Relaxed structures from a DFT study of Al substituting for Ni at the asymmetric 52.2° grain boundary (3 -4 0)/(2 -11 10) (Σ75) in CsCl-type NiAl

They can include metastable forms and reference structures, such as a clean host or a free molecule. Learned potentials proposed many of the starting structures, and made any amorphous part.

A form of the boundary (Al173Ni141), relaxed in r2SCAN:
314
Lattice="8.5913 0 0.0009 -2.8638 14.3188 0.002 1.0974 -3.9528 32.0325" pbc="T T T"
Al 0 0 0
Al 2.877 0.005 0.014
Ni -1.443 12.308 0.329
Ni 4.296 12.336 0.333
Ni 1.401 12.315 0.373
Al -0.01 10.309 0.556
Al 2.852 10.323 0.577
Al 5.688 10.314 0.558
Ni 1.42 8.317 0.804
Ni 4.298 8.303 0.808
Ni -1.454 8.322 0.859
Al 0.022 6.308 1.152
Al 2.874 6.297 1.17
Al 5.723 6.312 1.16
Ni 7.184 4.315 1.409
Ni 1.453 4.286 1.473
Ni 4.315 4.298 1.459
Al 2.888 2.282 1.622
Al -0.021 2.291 1.748
Al 5.775 2.296 1.706
Ni 7.162 0.253 1.922
Ni 1.418 0.292 2.02
Ni 4.314 0.302 2.007
Al -0.026 12.635 2.365
Al 2.836 12.599 2.364
Al 5.707 12.615 2.352
Ni -1.465 10.62 2.518
Ni 1.337 10.582 2.577
Ni 4.319 10.601 2.592
Al 2.855 8.585 2.751
Al -0.066 8.582 2.854
Al 5.75 8.59 2.909
Ni 7.172 6.532 3.113
Ni 1.462 6.576 3.185
Ni 4.309 6.591 3.219
Al 0.04 4.551 3.443
Al 5.788 4.564 3.421
Al 2.891 4.593 3.491
Ni 1.569 2.545 3.645
Ni 4.255 2.594 3.615
Al 5.763 0.611 3.907
Al 0.031 0.483 3.983
Al 2.903 0.548 3.987
Al 2.824 10.871 4.507
Ni 4.145 12.925 4.512
Al -0.129 10.987 4.564
Al 5.676 11.004 4.565
Ni 1.399 12.968 4.577
Ni 1.442 8.834 4.669
Ni 4.162 8.83 4.74
Al 0.03 6.893 5.105
Al 5.735 6.77 5.193
Al 2.887 6.756 5.283
Al -0.016 2.728 5.394
Al 5.937 2.803 5.401
Ni 4.412 4.654 5.506
Ni 7.292 4.917 5.463
Ni 1.492 4.76 5.626
Al 2.945 2.662 5.739
Ni 7.199 0.801 5.82
Al -0.475 13.363 6.327
Al 5.731 9.094 6.437
Al 5.022 0.098 6.545
Al -0.131 9.238 6.494
Ni -1.615 11.17 6.557
Al 2.694 9.047 6.657
Ni 4.155 10.998 6.655
Al 1.639 11.725 6.697
Al 5.39 13.134 6.715
Ni -1.327 7.117 7.098
Ni 0.793 1.035 7.204
Ni 4.819 2.537 7.462
Al 0.983 3.502 7.613
Al 6.186 4.663 7.624
Al 3.29 4.972 7.585
Al 0.861 6.168 7.659
Al 7.199 2.091 7.81
Al 2.969 1.287 8.126
Al 5.136 7.087 8.218
Ni 2.776 7.544 8.477
Ni 6.782 9.165 8.504
Ni 2.007 10.327 8.57
Ni 1.081 13.215 8.611
Al -0.356 11.115 8.67
Ni 5.792 11.645 8.745
Al 4.335 9.695 8.767
Al 3.431 12.344 8.782
Al 0.485 8.507 8.871
Al 1.446 -0.678 8.992
Ni 7.71 0.003 9.064
Al 5.352 0.842 9.275
Al 0.636 1.917 9.582
Al 4.403 3.387 9.649
Ni 1.952 4.121 9.691
Al -0.474 4.614 9.783
Ni 5.804 5.431 9.993
Al 3.422 6.013 10.153
Ni 1.025 6.633 10.177
Al 7.2 7.382 10.2
Ni 4.85 8 10.418
Al 2.498 8.806 10.549
Al 6.31 10.077 10.644
Al 1.521 11.394 10.705
Ni 5.77 -0.838 10.943
Ni -0.921 12.144 10.855
Al 5.253 12.669 10.91
Al 3.396 -0.202 10.998
Ni 1 0.339 11.315
Al 7.242 1.104 11.293
Ni 4.875 1.74 11.521
Al 2.498 2.391 11.487
Ni 0.137 3.048 11.666
Al 6.327 3.727 11.702
Ni 3.943 4.344 11.829
Al 1.526 5.068 11.951
Ni -0.853 5.77 11.959
Al 5.318 6.401 12.183
Ni 2.9 7.138 12.288
Al 0.505 7.816 12.261
Ni 6.681 8.446 12.451
Al 4.35 9.161 12.512
Al -0.398 10.44 12.617
Ni 1.957 9.796 12.678
Ni 5.83 11.126 12.806
Al 3.415 11.774 12.786
Ni 1.033 12.437 12.863
Al 1.526 -1.218 13.077
Ni 7.719 -0.564 13.098
Al 5.344 0.092 13.229
Ni 2.973 0.763 13.286
Al 0.572 1.443 13.464
Ni 6.773 2.116 13.519
Al 4.382 2.783 13.666
Ni 2.001 3.45 13.699
Al -0.391 4.139 13.822
Ni 5.812 4.777 13.927
Al 3.417 5.462 14.026
Ni 1.017 6.172 14.084
Al 7.227 6.804 14.207
Ni 4.831 7.496 14.32
Al 2.443 8.169 14.446
Ni 0.057 8.846 14.46
Al 6.256 9.491 14.617
Ni 3.86 10.192 14.673
Al 1.486 10.861 14.8
Ni -0.903 11.473 14.849
Ni 5.842 -1.494 15.028
Al 5.324 12.173 14.972
Al 3.438 -0.851 15.133
Ni 1.077 -0.172 15.26
Al 7.259 0.496 15.336
Ni 4.869 1.141 15.416
Al 2.476 1.822 15.52
Ni 0.061 2.508 15.631
Al 6.283 3.165 15.738
Ni 3.872 3.836 15.828
Al 1.503 4.523 15.908
Ni -0.882 5.186 16.017
Al 5.325 5.848 16.125
Ni 2.957 6.535 16.205
Al 0.545 7.206 16.296
Ni 6.767 7.863 16.402
Al 4.352 8.549 16.513
Ni 1.959 9.23 16.617
Al -0.431 9.875 16.697
Ni 5.751 10.543 16.773
Al 3.39 11.222 16.9
Ni 0.986 11.865 17.005
Al 1.505 -1.801 17.061
Ni 7.731 -1.101 17.184
Al 5.342 -0.49 17.233
Ni 2.968 0.18 17.36
Al 0.572 0.88 17.416
Ni 6.771 1.525 17.573
Al 4.386 2.202 17.587
Ni 1.997 2.875 17.713
Al -0.399 3.567 17.826
Ni 5.811 4.199 17.949
Al 3.412 4.909 18.007
Ni 1.016 5.594 18.107
Al 7.22 6.232 18.211
Ni 4.827 6.921 18.334
Al 2.446 7.589 18.367
Ni 0.055 8.255 18.514
Al 6.256 8.929 18.569
Ni 3.856 9.608 18.747
Al 1.484 10.279 18.804
Ni -0.891 10.935 18.935
Al 5.303 11.589 18.957
Ni 5.795 -2.066 19.17
Al 3.413 -1.403 19.247
Ni 0.998 -0.755 19.227
Al 7.226 -0.069 19.416
Ni 4.871 0.575 19.355
Al 2.478 1.21 19.521
Ni 0.147 1.925 19.582
Ni 3.929 3.233 19.745
Al 6.323 2.555 19.773
Al 1.51 3.97 19.851
Ni 7.681 4.602 20.074
Al 5.302 5.304 20.083
Ni 2.885 6.027 20.204
Al 0.501 6.644 20.331
Ni 6.691 7.323 20.368
Al 4.331 7.981 20.546
Ni 1.953 8.632 20.512
Al -0.414 9.267 20.741
Ni 5.828 10.032 20.718
Al 3.432 10.573 21.035
Al 1.575 -2.297 21.123
Ni 1.059 11.209 21.09
Ni 7.75 -1.772 21.178
Al 5.307 -1.023 21.328
Al 0.518 0.294 21.389
Al 4.33 1.565 21.484
Ni 1.979 2.372 21.615
Al -0.372 2.989 21.834
Ni 5.803 3.738 21.856
Al 3.407 4.358 21.88
Ni 1.024 4.94 22.04
Al 7.302 5.758 22.25
Ni 4.876 6.251 22.342
Al 2.425 6.984 22.384
Al 6.192 8.454 22.452
Al 1.476 9.529 22.758
Ni -0.881 10.368 22.969
Al 5.382 11.049 23.041
Al 6.343 1.864 23.162
Al 3.397 -1.973 23.251
Ni 1.036 -1.273 23.288
Al 2.493 0.676 23.266
Ni 5.748 -2.843 23.422
Al 7.184 -0.744 23.363
Ni 4.821 0.045 23.463
Ni 0.046 1.207 23.529
Ni 4.053 2.828 23.556
Al 1.693 3.284 23.815
Al 3.86 9.084 23.908
Al -0.371 8.281 24.223
Al 5.967 4.203 24.374
Al 3.539 5.399 24.448
Al 0.643 5.708 24.409
Al 5.845 6.869 24.42
Ni 2.01 7.834 24.571
Ni 6.035 9.337 24.829
Ni 8.155 3.255 24.935
Al 1.438 -2.763 25.318
Al 5.189 -1.353 25.336
Ni 2.674 -0.626 25.378
Al 4.134 1.324 25.376
Ni 8.443 -0.799 25.476
Al 6.959 1.133 25.539
Al 1.806 10.273 25.488
Al 1.097 1.277 25.596
Al 7.303 -2.992 25.706
Ni -0.371 9.57 26.213
Al 3.884 7.709 26.294
Ni 5.336 5.611 26.407
Ni 2.417 5.717 26.527
Ni -0.464 5.455 26.57
Al 0.891 7.569 26.632
Al 6.845 7.643 26.639
Al 3.941 3.615 26.75
Al 1.094 3.601 26.84
Al 6.798 3.478 26.928
Ni 2.666 1.541 27.293
Ni 5.386 1.537 27.364
Ni 2.683 -2.554 27.521
Ni 5.429 -2.597 27.456
Al 1.152 -0.633 27.468
Al 6.957 -0.615 27.469
Al 4.004 -0.5 27.526
Al 3.925 9.823 28.046
Al 6.797 9.888 28.05
Al 1.065 9.761 28.126
Ni 2.574 7.777 28.418
Ni 5.259 7.826 28.388
Al 3.937 5.778 28.542
Al 1.04 5.808 28.612
Al 6.789 5.821 28.59
Ni 2.519 3.781 28.814
Ni 5.366 3.795 28.848
Ni -0.343 3.839 28.92
Al 1.078 1.781 29.124
Al 6.894 1.789 29.179
Al 3.973 1.786 29.282
Ni 2.51 -0.23 29.441
Ni 5.491 -0.211 29.456
Ni 8.293 -0.249 29.515
Al 6.854 -2.264 29.668
Al 1.121 -2.243 29.681
Al 3.992 -2.228 29.669
Ni 2.514 10.069 30.026
Ni 5.411 10.079 30.013
Ni -0.334 10.118 30.112
Al 1.053 8.075 30.327
Al 6.849 8.08 30.286
Al 3.94 8.089 30.411
Ni -0.355 6.056 30.625
Ni 2.513 6.074 30.574
Ni 5.376 6.086 30.56
Al 1.105 4.06 30.873
Al 3.954 4.074 30.863
Al 6.807 4.063 30.881
Ni 8.283 2.049 31.174
Ni 2.53 2.068 31.225
Ni 5.409 2.055 31.229
Al 3.976 0.049 31.456
Al 1.141 0.057 31.475
Al 6.839 0.062 31.477
Ni 2.532 -1.965 31.7
Ni 5.427 -1.944 31.66
Ni 8.271 -1.937 31.704
Al 3.951 10.366 32.019

A form of the boundary (Al173Ni141), relaxed in r2SCAN:
314
Lattice="8.5913 0 -0.0043 -2.8638 14.3188 0.0003 1.4216 -3.9611 31.9558" pbc="T T T"
Al 0 0 0
Al 2.876 0.006 0.015
Ni -1.442 12.315 0.331
Ni 4.3 12.34 0.338
Ni 1.399 12.321 0.373
Al -0.009 10.313 0.552
Al 2.855 10.329 0.573
Al 5.691 10.317 0.557
Ni 1.422 8.321 0.804
Ni 4.299 8.301 0.807
Ni -1.453 8.317 0.856
Al 0.034 6.308 1.154
Al 2.873 6.293 1.164
Al 5.715 6.31 1.153
Ni 7.181 4.319 1.396
Ni 1.458 4.276 1.465
Ni 4.31 4.286 1.455
Al 2.883 2.273 1.636
Al -0.022 2.29 1.744
Al 5.774 2.285 1.712
Ni 7.168 0.261 1.934
Ni 4.297 0.299 2.04
Ni 1.413 0.302 2.062
Al -0.026 12.639 2.377
Al 2.838 12.599 2.36
Al 5.712 12.625 2.371
Ni -1.455 10.622 2.511
Ni 1.338 10.574 2.555
Ni 4.327 10.601 2.577
Al 2.857 8.582 2.738
Al -0.06 8.575 2.846
Al 5.751 8.587 2.891
Ni 7.165 6.54 3.085
Ni 1.504 6.562 3.211
Ni 4.287 6.59 3.215
Al 0.034 4.557 3.403
Al 5.783 4.563 3.393
Al 2.913 4.579 3.48
Ni 4.262 2.57 3.628
Ni 1.556 2.539 3.681
Al 5.773 0.585 3.932
Al -0.021 0.539 4.018
Al 2.876 0.54 4.066
Al 2.831 10.838 4.477
Al 5.689 10.955 4.54
Ni 4.135 12.895 4.522
Al -0.088 10.964 4.555
Ni 1.417 12.967 4.576
Ni 1.453 8.829 4.654
Ni 4.161 8.811 4.718
Al 5.731 6.776 5.14
Al 0.044 6.887 5.074
Al 5.968 2.8 5.366
Ni 7.27 4.953 5.399
Al 2.911 6.74 5.399
Al -0.018 2.891 5.467
Ni 4.451 4.643 5.495
Ni 1.496 4.781 5.472
Al 2.921 2.729 5.771
Ni 7.21 0.791 5.955
Al -0.396 13.109 6.346
Al 5.733 9.028 6.421
Al -0.151 9.195 6.421
Al 4.781 0.288 6.513
Ni -1.63 11.067 6.53
Ni 4.204 10.918 6.647
Al 5.393 12.982 6.645
Al 2.7 9.028 6.667
Al 1.939 11.86 6.689
Al 0.881 0.949 6.955
Ni 7.249 7.067 7.054
Ni 4.912 2.579 7.444
Al 6.188 4.739 7.548
Ni 1.029 3.34 7.602
Al 3.2 4.809 7.559
Al 0.718 5.847 7.565
Al 7.296 2.28 7.846
Al 5.142 7.079 8.194
Ni 2.732 7.215 8.214
Al 2.954 1.838 8.412
Ni 6.89 9.131 8.461
Ni 2.143 10.359 8.55
Al -0.226 11.077 8.587
Ni 1.214 13.124 8.64
Al 0.64 8.407 8.702
Ni 5.947 11.666 8.728
Al 4.467 9.719 8.773
Al 3.591 12.338 8.81
Ni 7.881 0.043 8.881
Al 1.659 -0.62 9.02
Al 5.46 0.804 9.183
Al 0.664 1.99 9.579
Al 4.701 3.438 9.663
Ni 2.175 4.036 9.724
Al -0.309 4.536 9.735
Ni 5.988 5.457 9.957
Al 3.575 6.011 10.1
Ni 1.145 6.564 10.093
Al -1.22 7.392 10.154
Ni 5.037 8.011 10.389
Al 2.628 8.727 10.425
Al 6.477 10.083 10.604
Al 1.66 11.36 10.677
Ni -0.755 12.143 10.806
Ni 5.902 -0.842 10.904
Al 5.412 12.696 10.863
Al 3.552 -0.212 11.008
Al 7.37 1.088 11.245
Ni 1.139 0.356 11.286
Ni 5.03 1.728 11.472
Al 2.652 2.37 11.46
Ni 0.281 3.037 11.673
Al 6.485 3.729 11.694
Ni 4.072 4.346 11.795
Al 1.68 5.058 11.912
Ni -0.694 5.755 11.9
Al 5.475 6.399 12.142
Ni 3.064 7.139 12.227
Al 0.669 7.795 12.202
Ni 6.852 8.446 12.42
Al 4.499 9.159 12.452
Ni 2.112 9.769 12.616
Al -0.243 10.431 12.577
Al 3.567 11.765 12.74
Ni 5.98 11.126 12.763
Ni 1.188 12.417 12.838
Al 1.678 -1.221 13.033
Ni 7.866 -0.569 13.058
Al 5.493 0.087 13.198
Ni 3.127 0.764 13.265
Al 0.723 1.43 13.444
Ni 6.929 2.103 13.491
Al 4.537 2.778 13.627
Ni 2.149 3.444 13.676
Al -0.242 4.134 13.799
Ni 5.964 4.776 13.895
Al 3.569 5.461 13.984
Ni 1.171 6.161 14.041
Al 7.385 6.793 14.16
Ni 4.992 7.495 14.277
Al 2.598 8.156 14.396
Ni 0.208 8.831 14.408
Al 6.41 9.49 14.572
Ni 4.015 10.18 14.628
Al 1.64 10.844 14.754
Ni -0.749 11.469 14.808
Al 5.475 12.167 14.93
Ni 5.991 -1.506 14.986
Al 3.592 -0.859 15.101
Ni 1.23 -0.184 15.226
Al 7.408 0.487 15.306
Ni 5.021 1.138 15.385
Al 2.63 1.815 15.49
Ni 0.218 2.499 15.608
Al 6.434 3.157 15.704
Ni 4.022 3.83 15.791
Al 1.657 4.516 15.873
Ni 7.862 5.178 15.974
Al 5.476 5.839 16.084
Ni 3.111 6.525 16.165
Al 0.699 7.198 16.252
Ni 6.915 7.856 16.349
Al 4.503 8.541 16.466
Ni 2.113 9.217 16.571
Al -0.275 9.868 16.65
Ni 5.904 10.539 16.73
Al 3.541 11.214 16.855
Al 1.659 -1.812 17.026
Ni 1.142 11.861 16.97
Ni 7.882 -1.114 17.148
Al 5.493 -0.489 17.202
Ni 3.119 0.175 17.329
Al 0.723 0.865 17.384
Ni 6.925 1.524 17.548
Al 4.536 2.199 17.56
Ni 2.141 2.86 17.679
Al -0.252 3.562 17.796
Ni 5.962 4.194 17.915
Al 3.564 4.895 17.972
Ni 1.169 5.579 18.061
Al 7.375 6.221 18.157
Ni 4.984 6.911 18.281
Al 2.596 7.577 18.329
Ni 0.205 8.252 18.465
Al 6.41 8.925 18.513
Ni 4.007 9.591 18.691
Al 1.64 10.268 18.758
Ni -0.732 10.924 18.898
Al 5.456 11.576 18.923
Ni 5.945 -2.062 19.118
Al 3.566 -1.41 19.216
Ni 1.153 -0.77 19.193
Ni 5.021 0.586 19.34
Al 7.377 -0.076 19.379
Al 2.634 1.196 19.504
Ni 0.282 1.91 19.537
Ni 4.069 3.216 19.729
Al 6.464 2.56 19.754
Al 1.658 3.956 19.814
Al 5.453 5.297 20.044
Ni 7.827 4.6 20.056
Ni 3.061 6.009 20.161
Al 0.648 6.626 20.262
Ni 6.852 7.318 20.283
Al 4.481 7.986 20.496
Ni 2.104 8.627 20.484
Al -0.237 9.267 20.711
Ni 5.994 10 20.671
Al 3.581 10.567 20.949
Al 1.722 -2.341 21.093
Ni 7.889 -1.788 21.15
Ni 1.231 11.197 21.052
Al 5.474 -1.005 21.279
Al 0.656 0.272 21.352
Al 4.506 1.629 21.531
Ni 2.097 2.344 21.567
Al 8.354 2.963 21.803
Ni 5.989 3.791 21.864
Al 3.558 4.344 21.856
Ni 1.145 4.898 21.999
Al 7.442 5.819 22.221
Ni 4.959 6.319 22.232
Al 2.432 6.917 22.293
Al 6.469 8.365 22.377
Al 1.673 9.551 22.773
Al 5.474 10.975 22.937
Al 3.542 -1.983 23.146
Ni -0.748 10.312 23.076
Ni 1.186 -1.311 23.228
Al 2.666 0.636 23.183
Ni 5.919 -2.769 23.316
Al 6.493 1.948 23.255
Al 7.359 -0.722 23.37
Ni 4.991 -0.004 23.406
Ni 0.243 1.224 23.495
Al 4.179 8.517 23.544
Ni 4.402 3.14 23.742
Al 1.991 3.276 23.762
Al -0.163 8.075 24.11
Al 6.415 4.508 24.391
Al 3.934 5.546 24.397
Al 0.945 5.616 24.408
Ni 6.105 7.016 24.354
Ni 2.221 7.776 24.512
Ni -0.116 3.288 24.902
Al 6.252 9.406 25.001
Al 1.74 -2.627 25.311
Al 5.194 -1.504 25.267
Ni 2.929 -0.563 25.309
Al 4.433 1.327 25.289
Ni 8.763 -0.712 25.427
Al 2.353 10.067 25.444
Al 7.284 1.16 25.535
Al 1.4 1.328 25.535
Al 7.529 -2.754 25.61
Ni -0.077 9.564 26.001
Al 4.213 7.626 26.185
Ni 5.638 5.574 26.484
Ni 2.682 5.712 26.461
Al 7.151 7.464 26.49
Al 4.222 3.615 26.557
Ni -0.137 5.402 26.557
Al 1.166 7.555 26.59
Al 1.402 3.579 26.816
Al 7.089 3.468 26.883
Ni 2.973 1.544 27.238
Ni 5.68 1.526 27.303
Ni 5.717 -2.611 27.38
Ni 2.998 -2.54 27.434
Al 1.444 -0.6 27.416
Al 7.222 -0.609 27.401
Al 4.302 -0.483 27.479
Al 4.257 9.815 27.89
Al 7.154 9.817 27.938
Al 1.36 9.77 28.024
Ni 2.871 7.785 28.328
Ni 5.577 7.816 28.275
Al 4.22 5.776 28.476
Al 1.35 5.792 28.563
Al 7.099 5.798 28.553
Ni 2.847 3.765 28.742
Ni 5.629 3.793 28.746
Ni -0.032 3.815 28.871
Al 1.382 1.768 29.065
Al 7.193 1.781 29.111
Al 4.276 1.773 29.219
Ni 8.589 -0.267 29.445
Ni 2.807 -0.246 29.379
Ni 5.795 -0.219 29.402
Al 1.421 -2.27 29.585
Al 7.159 -2.284 29.579
Al 4.295 -2.244 29.596
Ni 2.836 10.056 29.916
Ni 5.721 10.053 29.894
Ni -0.035 10.094 30.022
Al 1.359 8.07 30.244
Al 7.155 8.065 30.212
Al 4.251 8.082 30.32
Ni 2.823 6.069 30.501
Ni 5.675 6.079 30.491
Ni -0.048 6.037 30.56
Al 1.418 4.045 30.803
Al 7.1 4.048 30.802
Al 4.26 4.062 30.792
Ni 8.586 2.038 31.1
Ni 2.834 2.054 31.149
Ni 5.711 2.034 31.152
Al 1.442 0.038 31.399
Al 4.279 0.026 31.384
Al 7.143 0.042 31.404
Ni 2.833 -1.985 31.618
Ni 5.734 -1.966 31.583
Ni 8.575 -1.96 31.625
Al 4.257 10.349 31.941
